Relaxed structures from a DFT study of the coincidence interface of Cu(111) with Ti-terminated TiN(111)

They can include metastable forms and reference structures, such as a clean host or a free molecule. Learned potentials proposed many of the starting structures, and made any amorphous part.

A slab (Cu46N27Ti36), relaxed in r2SCAN with the first 18 atoms held:
109
Lattice="7.5849 4.3791 0 -7.5849 4.3791 0 0 0 28.646" pbc="T T F"
N 0.844 1.467 21.426
N -1.685 2.927 21.426
N 3.372 2.927 21.426
N -4.213 4.386 21.426
N 0.844 4.386 21.426
N 5.9 4.386 21.426
N -1.685 5.846 21.426
N 3.372 5.846 21.426
N 0.844 7.306 21.426
Ti 0.001 0.007 22.647
Ti -2.527 1.467 22.647
Ti 2.529 1.467 22.647
Ti -5.056 2.927 22.647
Ti 0.001 2.927 22.647
Ti 5.058 2.927 22.647
Ti -2.527 4.386 22.647
Ti 2.529 4.386 22.647
Ti 0.001 5.846 22.647
Cu -1.273 0.744 7.013
Cu 1.259 0.738 6.995
Cu -5.056 2.927 6.959
Cu -2.523 2.932 6.995
Cu 0.001 2.927 7.011
Cu 2.528 2.915 7.013
Cu 5.058 2.927 7.01
Cu -3.784 5.118 6.995
Cu -1.252 5.121 7.013
Cu 1.267 5.11 6.995
Cu 3.791 5.109 6.995
Cu -0.004 7.311 6.995
Cu -0.017 0.018 9.032
Cu -3.793 2.196 9.007
Cu -5.054 4.385 9.007
Cu -2.509 4.396 9.032
Cu 2.529 4.366 9.032
Cu 1.265 6.578 9.007
Cu -1.268 2.211 9.059
Cu 1.255 2.185 9.059
Cu 0.016 4.383 9.059
Cu 5.046 4.384 9.056
Cu -3.784 6.567 9.056
Cu -1.26 6.587 9.056
Cu -6.353 3.682 11.031
Cu -3.753 3.672 11.031
Cu 2.524 5.805 11.031
Cu -2.534 1.47 11.091
Cu -0.023 1.481 11.132
Cu 2.529 1.46 11.091
Cu 1.265 3.629 11.132
Cu 3.802 3.641 11.127
Cu -1.239 3.67 11.132
Cu 6.304 3.657 11.127
Cu 0.007 5.85 11.091
Cu -2.518 5.861 11.127
Cu -5.056 2.927 12.935
Cu 1.244 0.766 13.158
Cu -2.492 2.93 13.158
Cu 2.561 2.922 13.169
Cu -3.79 5.107 13.155
Cu -1.275 5.146 13.169
Cu 1.251 5.084 13.158
Cu 3.785 5.12 13.155
Cu 6.302 5.091 13.169
Cu 0.008 7.311 13.155
Ti 0.001 2.927 15.148
Ti 5.058 2.927 15.155
Ti -0.001 0.008 15.339
Ti -2.527 1.467 15.342
Ti 2.529 1.467 15.342
Ti -5.056 2.927 15.348
Ti -2.526 4.387 15.339
Ti 2.53 4.385 15.339
Ti 0.001 5.846 15.342
N -0.834 1.482 16.457
N -3.37 2.927 16.489
N 1.669 2.926 16.457
N -5.899 4.386 16.489
N -0.833 4.372 16.457
N 4.224 4.37 16.46
N 1.687 5.846 16.489
N -3.36 5.862 16.46
N -0.861 7.306 16.46
Ti 0.839 1.473 17.681
Ti -1.677 2.927 17.681
Ti 3.385 2.927 17.677
Ti -4.213 4.386 17.703
Ti 0.84 4.379 17.681
Ti 5.894 4.375 17.677
Ti 3.371 5.846 17.703
Ti -1.691 5.857 17.677
Ti 0.844 7.306 17.703
N -0.002 0.01 18.96
N -2.523 1.466 18.96
N 2.528 1.471 18.96
N -5.056 2.927 18.964
N 0.001 2.927 18.956
N 5.058 2.927 18.953
N -2.523 4.388 18.96
N 2.529 4.382 18.96
N -0.002 5.843 18.96
Ti -0.842 1.467 20.236
Ti -3.369 2.927 20.242
Ti 1.687 2.927 20.236
Ti -5.899 4.387 20.242
Ti -0.842 4.386 20.236
Ti 4.215 4.385 20.238
Ti -3.369 5.847 20.238
Ti 1.686 5.845 20.242
Ti -0.843 7.306 20.238

A slab (Cu48N27Ti36), relaxed in r2SCAN with the first 18 atoms held:
111
Lattice="7.5849 4.3791 0 -7.5849 4.3791 0 0 0 28.646" pbc="T T F"
N 0.834 1.48 21.426
N -1.695 2.94 21.426
N 3.362 2.94 21.426
N -4.223 4.399 21.426
N 0.834 4.399 21.426
N 5.89 4.399 21.426
N -1.695 5.859 21.426
N 3.362 5.859 21.426
N 0.834 7.319 21.426
Ti -0.009 0.02 22.647
Ti -2.538 1.48 22.647
Ti 2.519 1.48 22.647
Ti -5.066 2.94 22.647
Ti -0.009 2.94 22.647
Ti 5.047 2.94 22.647
Ti -2.538 4.399 22.647
Ti 2.519 4.399 22.647
Ti -0.009 5.859 22.647
Cu -0.431 0.749 6.857
Cu -4.223 2.94 6.857
Cu -1.695 2.94 6.856
Cu 0.833 2.94 6.857
Cu 3.362 2.94 6.856
Cu -5.486 5.129 6.857
Cu -2.959 5.128 6.857
Cu -0.43 5.129 6.857
Cu 2.097 5.128 6.857
Cu 4.627 5.129 6.857
Cu -1.695 7.319 6.857
Cu 0.834 7.319 6.856
Cu -2.96 2.213 8.893
Cu -0.432 2.207 8.893
Cu 2.096 2.213 8.893
Cu -6.748 4.399 8.893
Cu -4.223 4.399 8.901
Cu -1.692 4.399 8.893
Cu 0.834 4.399 8.901
Cu 3.365 4.399 8.893
Cu 5.89 4.399 8.901
Cu -2.961 6.586 8.893
Cu -0.432 6.592 8.893
Cu 2.096 6.586 8.893
Cu 0.834 1.48 10.948
Cu -1.695 5.859 10.948
Cu 3.362 5.859 10.948
Cu -1.723 1.489 10.952
Cu -5.481 3.64 10.952
Cu -0.424 3.64 10.952
Cu 4.632 3.64 10.952
Cu -2.937 3.689 10.952
Cu 2.12 3.689 10.952
Cu -4.251 5.868 10.952
Cu 0.805 5.868 10.952
Cu -0.409 8.069 10.952
Cu -0.492 0.863 13.017
Cu -4.095 2.936 13.017
Cu 0.962 2.936 13.017
Cu -5.554 5.02 13.017
Cu -0.498 5.02 13.017
Cu 4.559 5.02 13.017
Cu -3.02 5.242 13.017
Cu 2.036 5.242 13.017
Cu -1.567 7.315 13.017
Cu -1.695 2.94 13.103
Cu 3.362 2.94 13.103
Cu 0.834 7.319 13.103
Ti -2.522 1.509 15.306
Ti 2.535 1.509 15.306
Ti -0.043 2.938 15.306
Ti 5.014 2.938 15.306
Ti -2.52 4.371 15.306
Ti 2.537 4.371 15.306
Ti 0.006 5.888 15.306
Ti 2.486 7.317 15.306
Ti 0.008 8.75 15.306
N -0.847 1.47 16.465
N -3.391 2.94 16.465
N 1.666 2.94 16.465
N -5.903 4.408 16.465
N -0.846 4.408 16.465
N 4.21 4.408 16.465
N -3.375 5.85 16.465
N 1.681 5.85 16.465
N -0.863 7.319 16.465
Ti 0.834 1.48 17.684
Ti -1.695 2.94 17.687
Ti 3.362 2.94 17.687
Ti -4.223 4.399 17.683
Ti 0.834 4.399 17.683
Ti 5.89 4.399 17.683
Ti -1.695 5.859 17.684
Ti 3.362 5.859 17.684
Ti 0.834 7.319 17.687
N -0.01 0.021 18.958
N -2.538 1.479 18.958
N 2.519 1.479 18.958
N -5.065 2.94 18.958
N -0.009 2.94 18.958
N 5.048 2.94 18.958
N -2.538 4.4 18.958
N 2.519 4.4 18.958
N -0.009 5.859 18.958
Ti -0.852 1.48 20.238
Ti -3.38 2.94 20.238
Ti 1.676 2.94 20.238
Ti -5.909 4.399 20.238
Ti -0.852 4.399 20.238
Ti 4.205 4.399 20.238
Ti -3.38 5.859 20.238
Ti 1.676 5.859 20.238
Ti -0.852 7.319 20.238

A slab (Cu48N27Ti36), relaxed in r2SCAN with the first 18 atoms held:
111
Lattice="7.5849 4.3791 0 -7.5849 4.3791 0 0 0 28.646" pbc="T T F"
N 0.843 1.464 21.426
N -1.685 2.924 21.426
N 3.371 2.924 21.426
N -4.213 4.384 21.426
N 0.843 4.384 21.426
N 5.9 4.384 21.426
N -1.685 5.843 21.426
N 3.371 5.843 21.426
N 0.843 7.303 21.426
Ti 0 0.004 22.647
Ti -2.528 1.464 22.647
Ti 2.529 1.464 22.647
Ti -5.056 2.924 22.647
Ti 0 2.924 22.647
Ti 5.057 2.924 22.647
Ti -2.528 4.384 22.647
Ti 2.529 4.384 22.647
Ti 0 5.843 22.647
Cu 0.422 0.733 6.863
Cu -3.371 2.924 6.863
Cu -0.842 2.925 6.863
Cu 1.686 2.924 6.863
Cu 4.215 2.925 6.863
Cu -4.636 5.113 6.863
Cu -2.106 5.112 6.863
Cu 0.421 5.113 6.863
Cu 2.951 5.112 6.863
Cu 5.477 5.113 6.863
Cu -0.842 7.303 6.863
Cu 1.687 7.304 6.863
Cu -2.105 2.197 8.899
Cu 0.423 2.191 8.899
Cu 2.952 2.197 8.899
Cu -5.899 4.384 8.907
Cu -3.374 4.384 8.899
Cu -0.842 4.384 8.907
Cu 1.682 4.384 8.899
Cu 4.214 4.384 8.907
Cu 6.739 4.384 8.899
Cu -2.105 6.57 8.899
Cu 0.424 6.576 8.899
Cu 2.952 6.57 8.899
Cu -0.842 1.464 10.954
Cu 1.715 1.472 10.958
Cu -4.642 3.624 10.958
Cu 0.414 3.624 10.958
Cu 5.471 3.624 10.958
Cu -2.128 3.675 10.958
Cu 2.928 3.675 10.958
Cu -3.371 5.843 10.954
Cu 1.686 5.843 10.954
Cu -0.813 5.851 10.958
Cu 4.243 5.851 10.958
Cu 0.4 8.054 10.958
Cu 0.486 0.851 13.024
Cu -0.976 2.921 13.024
Cu 4.081 2.921 13.024
Cu -4.565 5 13.024
Cu 0.491 5 13.024
Cu 5.548 5 13.024
Cu -2.043 5.231 13.024
Cu 3.014 5.231 13.024
Cu 1.553 7.3 13.024
Cu -3.371 2.924 13.097
Cu 1.686 2.924 13.097
Cu -0.842 7.303 13.097
Ti -2.544 1.492 15.307
Ti 2.513 1.492 15.307
Ti -5.024 2.924 15.307
Ti 0.032 2.924 15.307
Ti -2.544 4.356 15.307
Ti 2.513 4.356 15.307
Ti -0.016 5.871 15.307
Ti -2.496 7.303 15.307
Ti -0.016 8.735 15.307
N -0.842 1.464 16.45
N -5.899 4.384 16.45
N -0.842 4.384 16.45
N 4.214 4.384 16.45
N -3.371 5.843 16.45
N 1.686 5.843 16.45
N -3.371 2.924 16.493
N 1.686 2.924 16.493
N -0.842 7.303 16.493
Ti 0.84 1.459 17.685
Ti -1.679 2.924 17.685
Ti 3.377 2.924 17.685
Ti -4.216 4.389 17.685
Ti 0.84 4.389 17.685
Ti 5.897 4.389 17.685
Ti -1.688 5.838 17.685
Ti 3.369 5.838 17.685
Ti 0.849 7.303 17.685
N 0 0.004 18.959
N -2.528 1.465 18.959
N 2.529 1.465 18.959
N -5.056 2.924 18.959
N 0.001 2.924 18.959
N 5.058 2.924 18.959
N -2.528 4.383 18.959
N 2.528 4.383 18.959
N 0 5.844 18.959
Ti -0.842 1.464 20.24
Ti -3.371 2.924 20.235
Ti 1.686 2.924 20.235
Ti -5.899 4.384 20.239
Ti -0.842 4.384 20.239
Ti 4.214 4.384 20.239
Ti -3.371 5.843 20.24
Ti 1.686 5.843 20.24
Ti -0.842 7.303 20.235

A slab (Cu48N27Ti36), relaxed in r2SCAN with the first 18 atoms held:
111
Lattice="7.5849 4.3791 0 -7.5849 4.3791 0 0 0 28.646" pbc="T T F"
N -0.843 1.46 21.426
N -3.371 2.919 21.426
N 1.686 2.919 21.426
N -5.899 4.379 21.426
N -0.843 4.379 21.426
N 4.214 4.379 21.426
N -3.371 5.839 21.426
N 1.686 5.839 21.426
N -0.843 7.299 21.426
Ti 0 0 22.647
Ti -2.528 1.46 22.647
Ti 2.528 1.46 22.647
Ti -5.057 2.919 22.647
Ti 0 2.919 22.647
Ti 5.057 2.919 22.647
Ti -2.528 4.379 22.647
Ti 2.528 4.379 22.647
Ti 0 5.839 22.647
Cu 0.524 0.541 6.861
Cu -3.269 2.731 6.86
Cu -0.74 2.731 6.859
Cu 1.787 2.731 6.86
Cu 4.317 2.731 6.859
Cu -4.533 4.92 6.86
Cu -2.005 4.92 6.861
Cu 0.523 4.92 6.86
Cu 3.052 4.92 6.861
Cu 5.58 4.92 6.86
Cu -0.741 7.11 6.86
Cu 1.789 7.11 6.859
Cu -2.002 2.003 8.894
Cu 0.524 2 8.9
Cu 3.054 2.003 8.894
Cu -5.797 4.191 8.904
Cu -3.273 4.189 8.896
Cu -0.741 4.191 8.904
Cu 1.784 4.189 8.896
Cu 4.316 4.191 8.904
Cu 6.84 4.189 8.896
Cu -2.004 6.379 8.9
Cu 0.526 6.383 8.894
Cu 3.053 6.379 8.9
Cu -0.742 1.261 10.95
Cu 1.819 1.287 10.951
Cu -4.547 3.441 10.965
Cu 0.51 3.441 10.965
Cu 5.567 3.441 10.965
Cu -2.027 3.477 10.952
Cu 3.03 3.477 10.952
Cu -3.271 5.64 10.95
Cu 1.786 5.64 10.95
Cu -0.709 5.667 10.951
Cu 4.347 5.667 10.951
Cu 0.502 7.856 10.952
Cu 0.612 0.635 13
Cu -0.878 2.688 13.007
Cu 4.179 2.688 13.007
Cu -1.916 5.014 13
Cu 3.14 5.014 13
Cu 1.65 7.067 13.007
Cu -3.291 2.761 13.102
Cu 1.765 2.761 13.102
Cu -4.486 4.83 13.056
Cu 0.57 4.83 13.056
Cu 5.627 4.83 13.056
Cu -0.763 7.14 13.102
Ti -2.537 1.476 15.313
Ti 2.52 1.476 15.313
Ti -5.021 2.927 15.308
Ti 0.036 2.927 15.308
Ti -2.557 4.351 15.306
Ti 2.5 4.351 15.306
Ti -0.008 5.855 15.313
Ti -2.492 7.306 15.308
Ti -0.028 8.73 15.306
N 0.837 1.451 16.46
N -1.676 2.92 16.461
N 3.38 2.92 16.461
N -4.22 4.387 16.477
N 0.837 4.387 16.477
N 5.894 4.387 16.477
N -1.692 5.83 16.46
N 3.365 5.83 16.46
N 0.852 7.299 16.461
Ti -0.842 1.461 17.686
Ti -3.371 2.918 17.689
Ti 1.686 2.918 17.689
Ti -5.902 4.379 17.686
Ti -0.845 4.379 17.686
Ti 4.211 4.379 17.686
Ti -3.371 5.84 17.686
Ti 1.686 5.84 17.686
Ti -0.843 7.297 17.689
N 0 0 18.96
N -2.528 1.459 18.96
N 2.528 1.459 18.96
N -5.057 2.92 18.96
N -0.001 2.92 18.96
N 5.056 2.92 18.96
N -2.529 4.379 18.96
N 2.528 4.379 18.96
N 0 5.838 18.96
Ti 0.843 1.46 20.239
Ti -1.686 2.919 20.239
Ti 3.371 2.919 20.239
Ti -4.214 4.379 20.238
Ti 0.843 4.379 20.238
Ti 5.899 4.379 20.238
Ti -1.686 5.839 20.239
Ti 3.371 5.839 20.239
Ti 0.843 7.298 20.239

A slab (Cu49N27Ti36), relaxed in r2SCAN with the first 18 atoms held:
112
Lattice="7.5849 4.3791 0 -7.5849 4.3791 0 0 0 28.646" pbc="T T F"
N 0.843 1.46 21.426
N -1.686 2.92 21.426
N 3.371 2.92 21.426
N -4.214 4.379 21.426
N 0.843 4.379 21.426
N 5.899 4.379 21.426
N -1.686 5.839 21.426
N 3.371 5.839 21.426
N 0.843 7.299 21.426
Ti 0 0 22.647
Ti -2.528 1.46 22.647
Ti 2.528 1.46 22.647
Ti -5.057 2.92 22.647
Ti 0 2.92 22.647
Ti 5.056 2.92 22.647
Ti -2.528 4.379 22.647
Ti 2.528 4.379 22.647
Ti 0 5.839 22.647
Cu -2.528 1.46 6.781
Cu 0.001 1.452 6.777
Cu 2.528 1.46 6.795
Cu -1.262 3.644 6.766
Cu 1.265 3.646 6.772
Cu -6.318 3.653 6.772
Cu -3.786 3.654 6.777
Cu 3.785 3.653 6.777
Cu 6.315 3.65 6.766
Cu -2.532 5.84 6.772
Cu 0 5.839 6.762
Cu 2.532 5.843 6.766
Cu 1.258 0.73 8.833
Cu -5.045 2.928 8.802
Cu -2.527 2.918 8.821
Cu 0.001 2.905 8.802
Cu 2.531 2.925 8.833
Cu 5.043 2.926 8.802
Cu -3.789 5.104 8.833
Cu -1.27 5.097 8.793
Cu 1.278 5.11 8.793
Cu 3.793 5.112 8.821
Cu 6.318 5.108 8.821
Cu -0.008 7.31 8.793
Cu 0.033 4.366 10.797
Cu -1.293 6.547 10.797
Cu 1.259 6.604 10.797
Cu -0.037 0.044 10.913
Cu -1.272 2.213 10.886
Cu 1.289 2.235 10.889
Cu -2.548 4.325 10.913
Cu -5.108 4.378 10.889
Cu 2.585 4.39 10.913
Cu 5.08 4.374 10.886
Cu -3.766 6.525 10.889
Cu 3.776 6.551 10.886
Cu 0 5.839 12.742
Cu -0.843 3.599 12.993
Cu 1.471 3.986 13.04
Cu -2.34 5.492 13.04
Cu 2.361 6.229 12.993
Cu -1.519 7.689 12.993
Cu 0.869 8.039 13.04
Cu -1.141 1.194 13.105
Cu -2.993 2.795 13.105
Cu 4.133 4.77 13.105
Cu 1.122 1.645 13.202
Cu 3.391 2.585 13.202
Cu -4.514 4.529 13.202
Ti -0.009 0.015 15.308
Ti -2.528 1.46 15.33
Ti -5.047 2.935 15.304
Ti 0.008 2.903 15.304
Ti 5.038 2.921 15.304
Ti -2.537 4.364 15.308
Ti 2.546 4.379 15.308
Ti 0 5.839 15.255
Ti 2.528 1.46 15.353
N -0.838 4.381 16.443
N 1.682 5.842 16.443
N -0.844 7.294 16.443
N -0.842 1.463 16.48
N -3.374 2.919 16.48
N 1.687 2.927 16.478
N -5.907 4.377 16.478
N 4.216 4.377 16.48
N -3.365 5.834 16.478
Ti 0.839 1.462 17.697
Ti -1.683 2.922 17.688
Ti 3.375 2.922 17.697
Ti -4.214 4.375 17.697
Ti 0.84 4.387 17.675
Ti 5.9 4.376 17.688
Ti -1.678 5.837 17.675
Ti 3.367 5.84 17.688
Ti 0.837 7.293 17.675
N -2.528 1.46 18.96
N 2.528 1.46 18.966
N 0 2.923 18.96
N -2.526 4.381 18.96
N 2.526 4.38 18.96
N 0 5.839 18.955
N -2.526 7.297 18.96
N 2.525 7.297 18.96
N 0 8.756 18.96
Ti -0.843 1.46 20.24
Ti -3.371 2.919 20.24
Ti 1.685 2.921 20.24
Ti -5.9 4.378 20.24
Ti -0.842 4.38 20.237
Ti 4.214 4.38 20.24
Ti -3.37 5.839 20.24
Ti 1.685 5.839 20.237
Ti -0.843 7.298 20.237

A slab (Cu45N27Ti36), relaxed in r2SCAN with the first 18 atoms held:
108
Lattice="7.5849 4.3791 0 -7.5849 4.3791 0 0 0 28.646" pbc="T T F"
N 0.842 1.463 21.426
N -1.686 2.922 21.426
N 3.371 2.922 21.426
N -4.214 4.382 21.426
N 0.842 4.382 21.426
N 5.899 4.382 21.426
N -1.686 5.842 21.426
N 3.371 5.842 21.426
N 0.842 7.302 21.426
Ti 0 0.003 22.647
Ti -2.529 1.463 22.647
Ti 2.528 1.463 22.647
Ti -5.057 2.922 22.647
Ti 0 2.922 22.647
Ti 5.056 2.922 22.647
Ti -2.529 4.382 22.647
Ti 2.528 4.382 22.647
Ti 0 5.842 22.647
Cu 0 0.003 7.078
Cu -3.792 2.193 7.094
Cu -1.265 2.192 7.094
Cu 1.265 2.193 7.094
Cu 3.792 2.192 7.094
Cu -5.058 4.383 7.094
Cu -2.529 4.382 7.078
Cu -0.001 4.383 7.094
Cu 2.528 4.382 7.078
Cu 5.055 4.383 7.094
Cu -1.263 6.572 7.094
Cu 1.264 6.571 7.094
Cu -2.529 1.463 9.135
Cu 0.003 1.458 9.128
Cu 2.528 1.463 9.135
Cu -3.79 3.658 9.128
Cu -1.27 3.652 9.128
Cu 1.266 3.658 9.128
Cu 3.786 3.652 9.128
Cu 6.323 3.658 9.128
Cu -2.525 5.837 9.128
Cu 0 5.842 9.135
Cu 2.531 5.837 9.128
Cu 1.258 8.031 9.128
Cu -1.249 0.74 11.193
Cu -5.057 2.922 11.159
Cu -2.542 2.932 11.193
Cu 0 2.922 11.159
Cu 2.514 2.932 11.193
Cu 5.056 2.922 11.159
Cu -6.323 5.095 11.193
Cu -3.777 5.119 11.193
Cu -1.266 5.095 11.193
Cu 1.279 5.119 11.193
Cu 3.79 5.095 11.193
Cu -0.014 7.311 11.193
Cu -1.287 2.232 13.208
Cu 1.241 2.153 13.208
Cu 3.769 2.232 13.208
Cu -5.011 4.382 13.208
Cu 0.045 4.382 13.208
Cu 5.102 4.382 13.208
Cu -1.287 6.532 13.208
Cu 3.769 6.532 13.208
Cu 1.241 6.611 13.208
Ti 0 0.003 15.176
Ti -2.529 4.382 15.176
Ti 2.528 4.382 15.176
Ti -2.529 1.463 15.357
Ti 2.528 1.463 15.357
Ti -5.057 2.922 15.361
Ti 0 2.922 15.361
Ti 5.056 2.922 15.361
Ti 0 5.842 15.357
N -0.834 1.447 16.472
N -3.362 2.938 16.472
N 1.695 2.938 16.472
N -5.918 4.382 16.472
N -0.861 4.382 16.472
N 4.195 4.382 16.472
N -3.362 5.826 16.472
N 1.694 5.826 16.472
N -0.834 7.317 16.472
Ti 0.838 1.454 17.688
Ti -1.691 2.931 17.688
Ti 3.365 2.931 17.688
Ti -4.204 4.383 17.688
Ti 0.853 4.383 17.688
Ti 5.909 4.383 17.688
Ti -1.691 5.833 17.688
Ti 3.366 5.833 17.688
Ti 0.837 7.31 17.688
N 0 0.003 18.959
N -2.529 1.463 18.962
N 2.528 1.463 18.962
N -5.057 2.922 18.962
N 0 2.922 18.962
N 5.056 2.922 18.962
N -2.529 4.382 18.959
N 2.528 4.382 18.959
N 0 5.842 18.962
Ti -0.843 1.463 20.239
Ti -3.371 2.923 20.239
Ti 1.685 2.923 20.239
Ti -5.9 4.382 20.239
Ti -0.843 4.382 20.239
Ti 4.213 4.382 20.239
Ti -3.371 5.842 20.239
Ti 1.685 5.842 20.239
Ti -0.843 7.302 20.239

A slab (Cu46N27Ti36), relaxed in r2SCAN with the first 18 atoms held:
109
Lattice="7.5849 4.3791 0 -7.5849 4.3791 0 0 0 28.646" pbc="T T F"
N 0.843 1.467 21.426
N -1.685 2.926 21.426
N 3.371 2.926 21.426
N -4.213 4.386 21.426
N 0.843 4.386 21.426
N 5.9 4.386 21.426
N -1.685 5.846 21.426
N 3.371 5.846 21.426
N 0.843 7.305 21.426
Ti 0 0.007 22.647
Ti -2.528 1.467 22.647
Ti 2.529 1.467 22.647
Ti -5.056 2.926 22.647
Ti 0 2.926 22.647
Ti 5.057 2.926 22.647
Ti -2.528 4.386 22.647
Ti 2.529 4.386 22.647
Ti 0 5.846 22.647
Cu -1.256 0.738 6.992
Cu 1.275 0.742 7.01
Cu -5.056 2.926 7.008
Cu -2.529 2.914 7.01
Cu 0 2.926 7.007
Cu 2.523 2.932 6.992
Cu 5.057 2.926 6.956
Cu -3.79 5.11 6.993
Cu -1.266 5.108 6.992
Cu 1.255 5.123 7.01
Cu 3.786 5.117 6.993
Cu 0.005 7.31 6.993
Cu 0.019 0.017 9.03
Cu 3.793 2.198 9.005
Cu -2.528 4.365 9.03
Cu 2.511 4.397 9.03
Cu 5.059 4.385 9.005
Cu -1.266 6.575 9.005
Cu -1.256 2.188 9.054
Cu 1.268 2.207 9.054
Cu -5.041 4.383 9.057
Cu -0.011 4.383 9.054
Cu 1.26 6.59 9.057
Cu 3.783 6.564 9.057
Cu 3.76 3.682 11.03
Cu 6.36 3.672 11.03
Cu -2.533 5.804 11.03
Cu -2.528 1.459 11.089
Cu 0.01 1.482 11.126
Cu 2.535 1.47 11.089
Cu -3.792 3.628 11.13
Cu -1.255 3.64 11.126
Cu -6.296 3.67 11.13
Cu 1.247 3.657 11.126
Cu -0.006 5.849 11.089
Cu 2.505 5.86 11.13
Cu 5.057 2.926 12.934
Cu 1.253 0.767 13.168
Cu -2.496 2.921 13.168
Cu 2.536 2.932 13.155
Cu -3.807 5.083 13.158
Cu -1.272 5.12 13.155
Cu 1.245 5.091 13.168
Cu 3.772 5.145 13.158
Cu 6.322 5.106 13.155
Cu 0.036 7.309 13.158
Ti -5.056 2.926 15.148
Ti 0 2.926 15.154
Ti 0.002 0.008 15.338
Ti -2.527 1.467 15.342
Ti 2.528 1.467 15.342
Ti 5.057 2.926 15.348
Ti -2.527 4.384 15.338
Ti 2.527 4.387 15.338
Ti 0 5.845 15.342
N -0.833 1.482 16.46
N -3.388 2.926 16.457
N 1.668 2.926 16.46
N -5.89 4.371 16.457
N -0.833 4.37 16.46
N 4.214 4.386 16.488
N -3.371 5.845 16.488
N 1.694 5.861 16.457
N -0.842 7.306 16.488
Ti 0.837 1.477 17.677
Ti -1.673 2.926 17.677
Ti 3.372 2.927 17.703
Ti -4.216 4.38 17.681
Ti 0.837 4.375 17.677
Ti 5.9 4.385 17.703
Ti -1.686 5.846 17.703
Ti 3.367 5.851 17.681
Ti 0.85 7.306 17.681
N 0.004 0.008 18.961
N -2.529 1.471 18.961
N 2.526 1.464 18.961
N -5.056 2.926 18.957
N 0 2.926 18.954
N 5.057 2.926 18.965
N -2.529 4.382 18.961
N 2.525 4.389 18.961
N 0.004 5.844 18.961
Ti -0.842 1.468 20.237
Ti -3.371 2.926 20.236
Ti 1.685 2.926 20.237
Ti -5.899 4.386 20.236
Ti -0.842 4.385 20.237
Ti 4.214 4.387 20.242
Ti -3.371 5.844 20.242
Ti 1.686 5.846 20.236
Ti -0.841 7.305 20.242

A slab (Cu46N27Ti36), relaxed in r2SCAN with the first 18 atoms held:
109
Lattice="7.5849 4.3791 0 -7.5849 4.3791 0 0 0 28.646" pbc="T T F"
N 0.845 1.467 21.426
N -1.683 2.927 21.426
N 3.373 2.927 21.426
N -4.212 4.387 21.426
N 0.845 4.387 21.426
N 5.902 4.387 21.426
N -1.683 5.846 21.426
N 3.373 5.846 21.426
N 0.845 7.306 21.426
Ti 0.002 0.008 22.647
Ti -2.526 1.467 22.647
Ti 2.531 1.467 22.647
Ti -5.054 2.927 22.647
Ti 0.002 2.927 22.647
Ti 5.059 2.927 22.647
Ti -2.526 4.387 22.647
Ti 2.531 4.387 22.647
Ti 0.002 5.846 22.647
Cu -1.26 0.731 6.995
Cu 1.264 0.73 6.994
Cu -5.054 2.927 7.01
Cu -2.531 2.933 6.994
Cu 0.002 2.927 6.959
Cu 2.535 2.932 6.995
Cu 5.059 2.927 7.011
Cu -3.8 5.123 7.012
Cu -1.268 5.118 6.995
Cu 1.274 5.118 6.994
Cu 3.805 5.122 7.012
Cu 0.001 7.294 7.012
Cu -1.262 2.199 9.007
Cu 1.264 2.196 9.007
Cu -2.544 4.398 9.032
Cu 0.004 4.386 9.007
Cu 2.549 4.397 9.032
Cu 0.002 8.745 9.032
Cu -3.787 2.208 9.056
Cu 3.79 2.211 9.059
Cu -5.066 4.384 9.056
Cu 5.074 4.384 9.059
Cu -1.272 6.565 9.059
Cu 1.274 6.568 9.056
Cu -0.003 1.426 11.032
Cu -1.295 3.682 11.032
Cu 1.305 3.673 11.032
Cu -2.52 1.471 11.091
Cu 2.524 1.471 11.091
Cu -3.808 3.658 11.127
Cu 3.819 3.67 11.132
Cu 0.003 5.839 11.091
Cu -2.55 5.861 11.132
Cu 2.54 5.862 11.127
Cu -1.262 8.008 11.132
Cu 1.275 8.02 11.127
Cu 0.002 2.927 12.935
Cu 1.258 0.741 13.155
Cu -2.519 2.933 13.155
Cu 2.566 2.931 13.158
Cu -3.81 5.092 13.169
Cu -1.283 5.145 13.158
Cu 1.268 5.107 13.155
Cu 3.783 5.146 13.169
Cu 6.309 5.084 13.158
Cu 0.034 7.301 13.169
Ti 5.059 2.927 15.15
Ti -5.054 2.927 15.156
Ti 0.003 0.006 15.339
Ti -2.526 1.468 15.343
Ti 2.53 1.467 15.343
Ti 0.002 2.927 15.349
Ti -2.528 4.387 15.339
Ti 2.532 4.388 15.339
Ti 0.003 5.847 15.343
N -0.84 1.467 16.488
N -3.387 2.927 16.461
N 1.688 2.927 16.488
N -5.888 4.371 16.461
N -0.841 4.387 16.488
N 4.225 4.372 16.457
N -3.361 5.861 16.457
N 1.697 5.862 16.461
N -0.857 7.306 16.457
Ti 0.844 1.468 17.703
Ti -1.683 2.928 17.703
Ti 3.381 2.928 17.682
Ti -4.218 4.376 17.677
Ti 0.845 4.386 17.703
Ti 5.898 4.38 17.682
Ti -1.687 5.852 17.682
Ti 3.367 5.857 17.677
Ti 0.857 7.306 17.677
N 0.002 0.003 18.961
N -2.529 1.465 18.961
N 2.534 1.466 18.961
N -5.054 2.927 18.954
N 0.002 2.927 18.965
N 5.059 2.927 18.957
N -2.529 4.389 18.961
N 2.535 4.388 18.961
N 0.001 5.851 18.961
Ti -0.841 1.466 20.242
Ti -3.37 2.927 20.238
Ti 1.689 2.927 20.242
Ti -5.896 4.386 20.238
Ti -0.841 4.388 20.242
Ti 4.216 4.387 20.237
Ti -3.369 5.847 20.237
Ti 1.688 5.848 20.238
Ti -0.841 7.306 20.237
